Relaxed surfaces of Sr2ThSi4O12 (P4/nbm)

Miller indices refer to the conventional cell with roughly a = 10.1 Å, c = 5.1 Å. A slab's termination, or an adsorbate's site, needn't be the most stable one. Unless it was free, the lattice is the bulk crystal's, which may come from another functional.

A (100) slab (48 O, 16 Si, 8 Sr and 4 Th atoms), relaxed in r2SCAN with the first 44 atoms held:
76
Lattice="5.119 0 0 0 10.1124 0 0 0 35.8448" pbc="T T F"
O 1.295 0.54 12.126
O 3.824 4.516 12.126
O 2.034 6.345 12.866
O 3.085 8.823 12.866
O 3.824 2.03 13.615
O 1.295 3.026 13.615
Si 2.559 7.584 13.845
Sr 0 0 14.155
Sr 0 5.056 14.155
Si 2.559 2.528 14.466
O 3.824 7.086 14.696
O 1.295 8.083 14.696
O 2.034 1.289 15.445
O 3.085 3.767 15.445
O 1.295 5.597 16.185
O 3.824 9.572 16.185
Si 2.559 0.31 16.683
Si 2.559 4.746 16.683
Th 0 7.584 16.683
O 3.824 5.597 17.182
O 1.295 9.572 17.182
O 3.085 1.289 17.922
O 2.034 3.767 17.922
O 1.295 7.086 18.671
O 3.824 8.083 18.671
Si 2.559 2.528 18.901
Sr 0 0 19.212
Sr 0 5.056 19.212
Si 2.559 7.584 19.522
O 1.295 2.03 19.752
O 3.824 3.026 19.752
O 3.085 6.345 20.501
O 2.034 8.823 20.501
O 3.824 0.54 21.241
O 1.295 4.516 21.241
Th 0 2.528 21.74
Si 2.559 5.367 21.74
Si 2.559 9.802 21.74
O 1.295 0.54 22.238
O 3.824 4.516 22.238
O 2.034 6.345 22.979
O 3.085 8.823 22.979
O 3.824 2.03 23.727
O 1.295 3.026 23.727
O 1.765 4.421 8.219
O 3.403 7.847 8.282
Sr 4.604 5.42 8.443
O 0.843 7.251 9.059
Sr 4.964 9.456 9.227
Si 2.349 7.547 9.428
Si 2.098 3.491 9.459
O 1.222 2.144 9.698
O 3.689 3.309 9.701
O 2.17 8.935 10.345
O 3.086 6.434 10.428
O 1.514 4.406 10.901
O 3.87 0.534 11.143
Th 5.008 2.51 11.547
Si 2.618 5.411 11.61
Si 2.573 9.84 11.649
Sr 0.114 5.236 24.06
Si 2.383 7.7 24.062
Sr 5.098 0.066 24.248
O 0.824 7.871 24.527
Si 2.599 2.605 24.618
O 3.3 6.567 25.029
O 3.107 8.914 25.318
O 2.994 3.995 25.5
O 2.364 1.356 25.722
Si 2.622 5.465 26.183
O 1.06 5.775 26.306
Si 2.449 9.967 26.455
O 0.905 9.577 26.666
Th 4.726 7.75 26.787
O 3.486 5.964 27.437
O 3.425 9.531 27.644

A (111) slab (72 O, 24 Si, 12 Sr and 6 Th atoms), relaxed in r2SCAN with the first 44 atoms held:
114
Lattice="11.3342 0 0 2.3119 11.0959 0 0 0 28.1166" pbc="T T F"
Sr 2.199 1.788 11.977
O 3.266 4.013 11.982
O 6.626 6.745 11.972
Sr 9.022 7.336 11.977
O 11.418 7.927 11.982
O 3.444 10.659 11.972
O 5.484 2.194 12.392
O 10.089 10.469 12.392
O 4.743 8.465 12.611
Si 10.122 1.601 13.145
Si 8.143 4.035 13.145
Si 5.611 7.149 13.145
Si 3.632 9.582 13.145
O 8.779 2.53 13.466
O 11.465 2.456 13.631
O 9.254 5.175 13.631
O 4.595 6.002 13.618
O 2.302 8.822 13.618
O 9.995 0.269 14.028
O 6.813 4.182 14.028
Sr 6.71 0.848 14.058
O 3.425 1.428 14.088
Th 4.455 3.622 14.058
Sr 2.199 6.396 14.058
O 8.919 8.61 14.088
Th 11.278 9.17 14.058
O 2.096 3.97 14.498
O 11.137 6.79 14.498
O 6.479 7.618 14.486
O 4.268 10.337 14.486
O 6.954 10.262 14.651
Si 3.299 0.095 14.971
Si 0.766 3.21 14.971
Si 10.122 5.643 14.971
Si 7.589 8.758 14.971
O 10.99 4.328 15.506
O 5.643 2.323 15.725
O 10.248 10.599 15.725
O 0.954 2.133 16.144
O 4.314 4.866 16.135
Sr 6.71 5.456 16.139
O 9.106 6.047 16.144
O 12.466 8.779 16.135
Sr 13.533 11.004 16.139
O 4.1 1.265 7.813
Sr 6.207 2.19 7.751
O 10.908 5.301 8.129
O 9.405 7.915 8.263
O 7.522 4.062 8.363
O 7.345 10.048 8.503
O 10.677 1.353 8.643
Si 3.84 0.146 8.888
Si 10.084 6.556 8.881
Si 8.08 8.701 9.046
O 4.699 10.577 9.152
O 6.947 7.592 9.273
O 2.277 4.916 9.38
Si 11.993 5.015 9.41
Sr 9.456 3.059 9.745
O 11.633 6.751 9.724
O 5.52 3.086 9.894
O 11.178 10.358 9.91
Th 13.382 10.955 9.905
Th 6.71 5.206 9.954
O 9.1 5.963 9.964
Sr 4.742 8.361 10.122
O 2.199 8.562 10.202
O 4.46 5.88 10.317
O 4.214 0.801 10.447
O 6.827 0.876 10.392
O 8.821 9.258 10.429
O 11.473 4.014 10.482
Si 5.496 1.792 10.835
Si 3.117 5.166 10.827
Si 9.872 10.531 10.796
Si 12.54 7.547 10.922
O 2.119 6.317 11.538
O 10.3 1.393 11.558
O 7.938 4.116 11.566
O 3.261 0.313 16.55
O 2.293 6.458 16.579
O 7.757 8.541 16.559
Si 12.61 7.603 17.195
Si 6.034 2.229 17.282
Si 3.216 5.247 17.29
Si 10.233 10.824 17.32
O 4.951 7.928 17.635
O 9.382 0.498 17.688
O 6.66 0.74 17.725
O 7.266 3.283 17.67
O 2.243 4.078 17.8
O 11.413 6.838 17.915
Sr 11.092 4.308 17.995
Th 2.445 1.738 18.163
O 4.762 2.47 18.222
Th 9.101 7.474 18.211
O 10.135 9.51 18.207
O 3.528 10.648 18.153
O 2.24 8.329 18.393
Sr 6.298 9.707 18.371
O 3.633 6.019 18.737
Si 3.866 7.623 18.706
O 11.395 1.992 18.843
O 8.931 4.802 18.965
Si 10.077 1.109 19.071
Si 7.984 3.515 19.229
Si 2.746 9.806 19.235
O 7.719 8.163 19.473
O 8.909 2.104 19.613
O 3.399 0.709 19.754
O 12.889 10.748 19.853
O 3.807 8.743 19.988
O 6.835 3.489 20.303
Sr 5.499 1.615 20.366

A (100) slab (48 O, 16 Si, 8 Sr and 4 Th atoms), relaxed in r2SCAN with the first 42 atoms held:
76
Lattice="5.119 0 0 0 10.1124 0 0 0 35.1041" pbc="T T F"
O 3.085 6.345 12.126
O 2.034 8.823 12.126
O 3.824 0.54 12.866
O 1.295 4.516 12.866
Th 0 2.528 13.364
Si 2.559 5.367 13.364
Si 2.559 9.802 13.364
O 1.295 0.54 13.863
O 3.824 4.516 13.863
O 2.034 6.345 14.603
O 3.085 8.823 14.603
O 3.824 2.03 15.352
O 1.295 3.026 15.352
Si 2.559 7.584 15.582
Sr 0 0 15.893
Sr 0 5.056 15.893
Si 2.559 2.528 16.203
O 3.824 7.086 16.433
O 1.295 8.083 16.433
O 2.034 1.289 17.182
O 3.085 3.767 17.182
O 1.295 5.597 17.922
O 3.824 9.572 17.922
Si 2.559 0.31 18.421
Si 2.559 4.746 18.421
Th 0 7.584 18.421
O 3.824 5.597 18.919
O 1.295 9.572 18.919
O 3.085 1.289 19.66
O 2.034 3.767 19.66
O 1.295 7.086 20.408
O 3.824 8.083 20.408
Si 2.559 2.528 20.638
Sr 0 0 20.949
Sr 0 5.056 20.949
Si 2.559 7.584 21.259
O 1.295 2.03 21.489
O 3.824 3.026 21.489
O 3.085 6.345 22.238
O 2.034 8.823 22.238
O 3.824 0.54 22.979
O 1.295 4.516 22.979
O 1.422 5.874 7.77
O 3.697 9.294 7.77
Si 2.578 0.235 8.261
Si 2.541 4.821 8.261
Th 0 7.584 8.408
O 3.877 5.62 8.739
O 1.242 9.548 8.739
O 3.077 1.224 9.527
O 2.042 3.832 9.527
O 1.285 7.106 10.31
O 3.834 8.063 10.31
Si 2.559 2.528 10.463
Sr 0.015 0.036 10.871
Sr 5.104 5.02 10.871
Si 2.559 7.584 11.172
O 1.289 2.056 11.314
O 3.83 3.001 11.314
Th 0 2.528 23.55
Si 2.579 5.339 23.489
Si 2.54 9.83 23.489
O 1.257 0.529 24.013
O 3.862 4.527 24.013
O 2.072 6.327 24.702
O 3.047 8.842 24.702
O 3.809 1.902 25.424
O 1.31 3.154 25.424
Si 2.559 7.584 25.653
Si 2.559 2.528 26.302
Sr 5.096 5.244 26.265
Sr 0.023 9.924 26.265
O 3.841 7.294 26.562
O 1.278 7.874 26.562
O 1.901 1.281 27.099
O 3.218 3.775 27.099

A (310) slab (96 O, 32 Si, 16 Sr and 8 Th atoms), relaxed in r2SCAN with the first 56 atoms held:
152
Lattice="5.119 0 0 0 31.9782 0 0 0 28.0962" pbc="T T F"
Si 2.559 4.292 11.838
Si 2.559 20.281 11.838
O 2.034 7.963 11.921
O 3.085 23.952 11.921
Si 2.559 12.09 12.231
Si 2.559 28.079 12.231
O 1.295 3.642 12.58
O 3.824 19.631 12.58
Th 0 1.599 12.736
O 3.085 5.612 12.704
Sr 0 9.593 12.736
Th 0 17.588 12.736
O 2.034 21.601 12.704
Sr 0 25.583 12.736
O 2.034 13.575 12.768
O 3.085 29.564 12.768
O 3.824 15.545 12.892
O 1.295 31.534 12.892
Si 2.559 7.097 13.241
Si 2.559 23.086 13.241
O 3.085 11.224 13.551
Si 2.559 14.895 13.634
O 2.034 27.213 13.551
Si 2.559 30.884 13.634
O 1.295 15.86 13.837
O 3.824 31.849 13.837
O 3.824 7.839 13.891
O 1.295 23.828 13.891
O 1.295 6.893 14.206
O 3.824 22.882 14.206
Sr 0 4.797 14.335
Sr 0 20.786 14.335
O 3.824 2.7 14.464
O 1.295 18.689 14.464
O 1.295 1.755 14.779
O 1.295 9.723 14.833
O 3.824 17.744 14.779
O 3.824 25.712 14.833
Si 2.559 10.687 15.036
Si 2.559 26.676 15.036
O 3.085 14.358 15.118
O 2.034 30.347 15.118
Si 2.559 2.497 15.429
Si 2.559 18.486 15.429
O 3.824 10.038 15.778
O 1.295 26.027 15.778
Sr 0 0 15.934
Th 0 7.995 15.934
O 2.034 12.008 15.902
Sr 0 15.989 15.934
Th 0 23.984 15.934
O 3.085 27.997 15.902
O 2.034 3.981 15.966
O 3.085 19.97 15.966
O 3.824 5.951 16.09
O 1.295 21.94 16.09
O 4.613 9.661 7.667
O 0.506 25.65 7.667
Sr 0.047 7.331 7.932
Sr 5.072 23.32 7.932
O 1.981 6.097 7.953
O 3.138 22.086 7.953
O 3.774 12.623 8.472
O 1.345 28.612 8.472
O 4.275 5.013 8.762
O 0.844 21.002 8.762
O 2.977 1.421 8.905
O 2.142 17.41 8.905
Sr 4.93 2.844 9.191
Si 2.898 5.7 9.166
Th 0.035 10.859 9.152
Sr 0.189 18.833 9.191
Si 2.221 21.689 9.166
Th 5.084 26.848 9.152
O 1.3 12.968 9.516
Si 2.845 13.299 9.539
O 3.819 28.957 9.516
Si 2.273 29.288 9.539
O 1.408 8.956 9.593
O 3.711 24.945 9.593
O 3.061 14.914 9.824
O 2.058 30.903 9.824
O 3.421 7.156 9.882
O 1.698 23.145 9.882
Si 2.457 0.587 10.14
Si 2.662 16.576 10.14
O 2.108 4.838 10.367
Si 2.664 8.481 10.447
O 3.011 20.827 10.367
Si 2.455 24.47 10.447
O 1.031 1.168 10.707
O 4.088 17.157 10.707
O 3.761 9.636 10.754
O 1.358 25.625 10.754
O 3.565 12.563 11.032
Sr 0.167 14.524 10.979
O 1.554 28.552 11.032
Sr 4.952 30.513 10.979
O 3.576 0.463 11.319
O 1.543 16.453 11.319
O 3.828 3.298 11.73
O 1.291 19.287 11.73
O 1.258 11.315 11.755
O 3.861 27.304 11.755
Si 2.459 13.498 16.356
Si 2.66 29.488 16.356
O 3.006 1.599 16.847
Si 2.545 5.33 16.789
O 2.113 17.588 16.847
Si 2.574 21.319 16.789
O 1.176 14.205 17.044
O 3.943 30.194 17.044
O 1.321 6.296 17.18
O 3.798 22.285 17.18
Sr 0.192 11.038 17.374
Sr 4.927 27.027 17.374
O 3.515 13.143 17.638
O 1.604 29.132 17.638
O 1.615 9.196 17.725
O 3.504 25.185 17.725
O 4.22 8.546 18.039
O 0.899 24.535 18.039
O 1.185 0.077 18.13
O 3.934 16.066 18.13
Si 2.448 1.088 18.298
O 3.032 4.638 18.276
Si 2.671 17.077 18.298
O 2.087 20.627 18.276
Si 2.877 9.156 18.721
Si 2.242 25.145 18.721
O 3.337 10.828 18.982
O 1.782 26.817 18.982
Si 2.914 12.384 19.107
Th 0.19 14.552 19.144
Si 2.205 28.373 19.107
Th 4.929 30.541 19.144
O 3.57 0.325 19.166
O 1.909 2.397 19.168
Si 1.942 3.984 19.227
O 1.322 12.558 19.178
O 1.549 16.314 19.166
O 3.21 18.386 19.168
Si 3.177 19.973 19.227
O 3.797 28.547 19.178
Sr 0.57 7.194 19.513
Sr 4.549 23.184 19.513
O 1.024 4.809 20.135
O 2.566 8.37 20.067
O 3.714 13.304 20.15
O 4.095 20.798 20.135
O 2.553 24.359 20.067
O 1.405 29.294 20.15

A (001) slab (48 O, 16 Si, 8 Sr and 4 Th atoms), relaxed in r2SCAN with the first 22 atoms held:
76
Lattice="10.1124 0 0 0 10.1124 0 0 0 25.858" pbc="T T F"
O 2.03 0.54 11.634
O 4.516 2.03 11.634
O 0.54 3.026 11.634
O 3.026 4.516 11.634
O 8.083 5.597 11.634
O 5.597 7.086 11.634
O 9.572 8.083 11.634
O 7.086 9.572 11.634
Sr 0 0 12.929
Sr 5.056 0 12.929
Th 2.528 2.528 12.929
Sr 0 5.056 12.929
Sr 5.056 5.056 12.929
Th 7.584 7.584 12.929
O 3.026 0.54 14.224
O 0.54 2.03 14.224
O 4.516 3.026 14.224
O 2.03 4.516 14.224
O 7.086 5.597 14.224
O 9.572 7.086 14.224
O 5.597 8.083 14.224
O 8.083 9.572 14.224
Sr 5.105 0.637 8.155
Sr 10.063 4.419 8.155
O 0.314 2.225 8.932
O 4.742 2.831 8.932
O 3.166 0.279 9.084
O 1.89 4.777 9.084
O 7.275 5.447 9.084
O 7.894 9.721 9.084
O 9.71 6.961 9.213
O 5.458 8.207 9.213
Th 7.584 7.584 9.549
O 3.669 6.439 9.954
O 1.387 8.73 9.954
O 6.508 1.499 10.095
O 8.661 3.557 10.095
Si 9.859 2.421 10.373
Si 5.31 2.635 10.373
Si 2.5 5.385 10.385
Si 2.556 9.783 10.385
Si 7.644 0.441 10.457
Si 7.524 4.616 10.457
Si 0.477 7.535 10.468
Si 4.58 7.634 10.468
O 9.002 1.135 11.005
O 6.167 3.921 11.005
O 1.32 6.329 11.153
O 3.736 8.84 11.153
O 3.783 6.376 14.705
O 1.273 8.792 14.705
O 6.191 1.111 14.852
O 8.977 3.946 14.852
Si 5.497 2.468 15.401
Si 9.672 2.588 15.401
Si 2.577 5.533 15.39
Si 2.479 9.636 15.39
Si 7.477 0.253 15.485
Si 7.691 4.803 15.485
Si 0.329 7.612 15.472
Si 4.727 7.556 15.472
O 8.613 1.452 15.763
O 6.555 3.604 15.763
O 1.382 6.443 15.904
O 3.674 8.726 15.904
Th 2.528 2.528 16.309
O 1.905 0.402 16.645
O 3.151 4.654 16.645
O 4.665 2.218 16.774
O 0.391 2.838 16.774
O 5.335 6.946 16.774
O 9.833 8.223 16.774
O 7.888 5.37 16.926
O 7.281 9.799 16.926
Sr 9.475 0.049 17.703
Sr 5.694 5.007 17.703
